Relaxed structures from a DFT study of NH3 adsorbed on bare Ag(111)

They can include metastable forms and reference structures, such as a clean host or a free molecule. Learned potentials proposed many of the starting structures, and made any amorphous part.

The free adsorbate (3 H and 1 N atoms), relaxed in r2SCAN+rVV10:
4
pbc="F F F"
N -0.048 0.034 0.283
H -0.421 -0.839 -0.068
H -0.47 0.77 -0.271
H 0.939 0.036 0.057

A slab (64 Ag, 3 H and 1 N atoms), relaxed in r2SCAN+rVV10 with the first 32 atoms held:
68
Lattice="11.5303 0 0 -5.7651 9.9855 0 0 0 24" pbc="T T F"
Ag 0 1.664 5
Ag 2.883 1.664 5
Ag 5.765 1.664 5
Ag 8.648 1.664 5
Ag -1.441 4.161 5
Ag 1.441 4.161 5
Ag 4.324 4.161 5
Ag 7.206 4.161 5
Ag -2.883 6.657 5
Ag 0 6.657 5
Ag 2.883 6.657 5
Ag 5.765 6.657 5
Ag -4.324 9.153 5
Ag -1.441 9.153 5
Ag 1.441 9.153 5
Ag 4.324 9.153 5
Ag 1.441 0.832 7.354
Ag 4.324 0.832 7.354
Ag 7.206 0.832 7.354
Ag 10.089 0.832 7.354
Ag 0 3.329 7.354
Ag 2.883 3.329 7.354
Ag 5.765 3.329 7.354
Ag 8.648 3.329 7.354
Ag -1.441 5.825 7.354
Ag 1.441 5.825 7.354
Ag 4.324 5.825 7.354
Ag 7.206 5.825 7.354
Ag -2.883 8.321 7.354
Ag 0 8.321 7.354
Ag 2.883 8.321 7.354
Ag 5.765 8.321 7.354
Ag 2.856 0.014 9.682
Ag 5.743 0.014 9.686
Ag 8.628 0.014 9.685
Ag 11.507 0.013 9.691
Ag 1.417 2.507 9.683
Ag 4.3 2.509 9.691
Ag 7.183 2.51 9.693
Ag 10.067 2.506 9.684
Ag -0.024 5.02 9.711
Ag 2.86 5.005 9.685
Ag 5.742 5.007 9.691
Ag 8.624 5.006 9.686
Ag -1.453 7.495 9.71
Ag 1.406 7.497 9.711
Ag 4.303 7.505 9.682
Ag 7.182 7.505 9.683
Ag -0.024 1.677 12.035
Ag 2.856 1.678 12.038
Ag 5.739 1.682 12.038
Ag 8.623 1.678 12.038
Ag -1.479 4.158 12.014
Ag 1.429 4.157 12.015
Ag 4.302 4.173 12.036
Ag 7.178 4.174 12.038
Ag -2.929 6.668 12.016
Ag 2.881 6.67 12.012
Ag 5.74 6.673 12.038
Ag -4.35 9.168 12.032
Ag -1.475 9.19 12.014
Ag 1.424 9.186 12.017
Ag 4.301 9.168 12.035
Ag -0.023 6.67 12.099
N -0.025 6.669 14.482
H -0.536 5.871 14.843
H 0.92 6.629 14.847
H -0.464 7.511 14.837

A slab (64 Ag, 3 H and 1 N atoms), relaxed in rev-vdW-DF2 with the first 32 atoms held:
68
Lattice="11.6167 0 0 -5.8084 10.0604 0 0 0 24.18" pbc="T T F"
Ag 0 1.676 5.037
Ag 2.905 1.676 5.037
Ag 5.808 1.676 5.037
Ag 8.713 1.676 5.037
Ag -1.452 4.192 5.037
Ag 1.452 4.192 5.037
Ag 4.356 4.192 5.037
Ag 7.26 4.192 5.037
Ag -2.905 6.707 5.037
Ag 0 6.707 5.037
Ag 2.905 6.707 5.037
Ag 5.808 6.707 5.037
Ag -4.356 9.222 5.037
Ag -1.452 9.222 5.037
Ag 1.452 9.222 5.037
Ag 4.356 9.222 5.037
Ag 1.452 0.838 7.409
Ag 4.356 0.838 7.409
Ag 7.26 0.838 7.409
Ag 10.165 0.838 7.409
Ag 0 3.354 7.409
Ag 2.905 3.354 7.409
Ag 5.808 3.354 7.409
Ag 8.713 3.354 7.409
Ag -1.452 5.869 7.409
Ag 1.452 5.869 7.409
Ag 4.356 5.869 7.409
Ag 7.26 5.869 7.409
Ag -2.905 8.383 7.409
Ag 0 8.383 7.409
Ag 2.905 8.383 7.409
Ag 5.808 8.383 7.409
Ag 2.882 0.014 9.758
Ag 5.789 0.014 9.756
Ag 8.69 0.013 9.764
Ag 11.591 0.013 9.755
Ag 1.429 2.528 9.763
Ag 4.334 2.528 9.765
Ag 7.239 2.525 9.756
Ag 10.141 2.526 9.755
Ag -0.022 5.043 9.757
Ag 2.881 5.044 9.763
Ag 5.786 5.043 9.758
Ag 8.689 5.059 9.786
Ag -1.488 7.552 9.786
Ag 1.431 7.561 9.755
Ag 4.332 7.561 9.755
Ag 7.251 7.551 9.784
Ag -0.026 1.69 12.129
Ag 2.879 1.695 12.129
Ag 5.785 1.691 12.129
Ag 8.689 1.69 12.127
Ag -1.464 4.187 12.105
Ag 1.43 4.204 12.127
Ag 4.328 4.205 12.129
Ag 7.224 4.19 12.107
Ag -0.002 6.72 12.106
Ag 2.88 6.723 12.129
Ag 5.761 6.718 12.106
Ag 1.429 9.236 12.127
Ag 4.331 9.237 12.124
Ag -4.389 9.257 12.106
Ag -1.468 9.255 12.107
Ag -2.928 6.721 12.202
N -2.935 6.726 14.601
H -2.894 5.771 14.965
H -3.784 7.168 14.96
H -2.13 7.241 14.964

A slab (64 Ag, 3 H and 1 N atoms), relaxed in vdW-DF2 with the first 32 atoms held:
68
Lattice="12.2405 0 0 -6.1203 10.6006 0 0 0 25.4784" pbc="T T F"
Ag 0 1.767 5.308
Ag 3.061 1.767 5.308
Ag 6.12 1.767 5.308
Ag 9.181 1.767 5.308
Ag -1.53 4.417 5.308
Ag 1.53 4.417 5.308
Ag 4.59 4.417 5.308
Ag 7.65 4.417 5.308
Ag -3.061 7.067 5.308
Ag 0 7.067 5.308
Ag 3.061 7.067 5.308
Ag 6.12 7.067 5.308
Ag -4.59 9.717 5.308
Ag -1.53 9.717 5.308
Ag 1.53 9.717 5.308
Ag 4.59 9.717 5.308
Ag 1.53 0.883 7.807
Ag 4.59 0.883 7.807
Ag 7.65 0.883 7.807
Ag 10.71 0.883 7.807
Ag 0 3.534 7.807
Ag 3.061 3.534 7.807
Ag 6.12 3.534 7.807
Ag 9.181 3.534 7.807
Ag -1.53 6.184 7.807
Ag 1.53 6.184 7.807
Ag 4.59 6.184 7.807
Ag 7.65 6.184 7.807
Ag -3.061 8.834 7.807
Ag 0 8.834 7.807
Ag 3.061 8.834 7.807
Ag 6.12 8.834 7.807
Ag 3.052 0.007 10.283
Ag 6.117 0.005 10.281
Ag 9.172 0.005 10.294
Ag 12.227 0.005 10.279
Ag 1.521 2.655 10.291
Ag 4.581 2.655 10.293
Ag 7.644 2.65 10.281
Ag 10.701 2.651 10.279
Ag -3.069 5.321 10.322
Ag -0.006 5.304 10.282
Ag 3.051 5.306 10.291
Ag 6.11 5.304 10.284
Ag -4.585 7.948 10.32
Ag -1.552 7.948 10.322
Ag 1.524 7.958 10.279
Ag 4.579 7.959 10.279
Ag -0.006 1.768 12.807
Ag 3.054 1.776 12.806
Ag 6.117 1.769 12.8
Ag 9.178 1.766 12.804
Ag -1.515 4.392 12.774
Ag 1.53 4.417 12.807
Ag 4.58 4.418 12.806
Ag 7.628 4.396 12.777
Ag 0.029 7.067 12.774
Ag 3.056 7.072 12.807
Ag 6.082 7.066 12.774
Ag -1.522 9.747 12.776
Ag 1.529 9.72 12.805
Ag 4.584 9.721 12.804
Ag -4.608 9.75 12.774
Ag -3.064 7.069 12.86
N -3.071 7.073 15.393
H -2.975 6.127 15.758
H -3.94 7.462 15.753
H -2.301 7.63 15.758

A slab (64 Ag, 3 H and 1 N atoms), relaxed in RPBE with the first 32 atoms held:
68
Lattice="11.9096 0 0 -5.9548 10.314 0 0 0 24.7896" pbc="T T F"
Ag 0 1.719 5.165
Ag 2.978 1.719 5.165
Ag 5.955 1.719 5.165
Ag 8.932 1.719 5.165
Ag -1.488 4.298 5.165
Ag 1.488 4.298 5.165
Ag 4.466 4.298 5.165
Ag 7.443 4.298 5.165
Ag -2.978 6.876 5.165
Ag 0 6.876 5.165
Ag 2.978 6.876 5.165
Ag 5.955 6.876 5.165
Ag -4.466 9.454 5.165
Ag -1.488 9.454 5.165
Ag 1.488 9.454 5.165
Ag 4.466 9.454 5.165
Ag 1.488 0.859 7.596
Ag 4.466 0.859 7.596
Ag 7.443 0.859 7.596
Ag 10.421 0.859 7.596
Ag 0 3.439 7.596
Ag 2.978 3.439 7.596
Ag 5.955 3.439 7.596
Ag 8.932 3.439 7.596
Ag -1.488 6.017 7.596
Ag 1.488 6.017 7.596
Ag 4.466 6.017 7.596
Ag 7.443 6.017 7.596
Ag -2.978 8.595 7.596
Ag 0 8.595 7.596
Ag 2.978 8.595 7.596
Ag 5.955 8.595 7.596
Ag 2.955 0.015 9.997
Ag 5.935 0.013 9.996
Ag 8.909 0.013 10.003
Ag 11.883 0.013 9.994
Ag 1.465 2.592 10.002
Ag 4.443 2.592 10.004
Ag 7.422 2.589 9.995
Ag 10.396 2.59 9.994
Ag -0.022 5.17 9.996
Ag 2.954 5.171 10.002
Ag 5.931 5.17 9.997
Ag 8.908 5.189 10.031
Ag -1.528 7.741 10.031
Ag 7.435 7.74 10.031
Ag 1.467 7.751 9.994
Ag 4.442 7.752 9.994
Ag -0.026 1.733 12.424
Ag 2.951 1.738 12.425
Ag 5.931 1.733 12.424
Ag 8.908 1.731 12.422
Ag -1.5 4.292 12.4
Ag 1.467 4.31 12.423
Ag 4.437 4.311 12.425
Ag 7.405 4.293 12.4
Ag 0 6.889 12.399
Ag 2.953 6.892 12.425
Ag 5.905 6.887 12.401
Ag -4.501 9.493 12.399
Ag -1.505 9.49 12.402
Ag 1.466 9.469 12.423
Ag 4.44 9.47 12.42
Ag -3.002 6.89 12.529
N -3.007 6.894 15.077
H -3.244 5.973 15.449
H -2.091 7.151 15.45
H -3.688 7.559 15.447

The free adsorbate (3 H and 1 N atoms), relaxed in rev-vdW-DF2:
4
pbc="F F F"
N -0.048 0.034 0.285
H -0.425 -0.847 -0.069
H -0.474 0.777 -0.274
H 0.948 0.036 0.058

The free adsorbate (3 H and 1 N atoms), relaxed in vdW-DF2:
4
pbc="F F F"
N -0.048 0.034 0.281
H -0.424 -0.844 -0.068
H -0.473 0.774 -0.272
H 0.945 0.036 0.059

The free adsorbate (3 H and 1 N atoms), relaxed in RPBE:
4
pbc="F F F"
N -0.05 0.035 0.291
H -0.423 -0.845 -0.071
H -0.472 0.774 -0.275
H 0.945 0.036 0.055
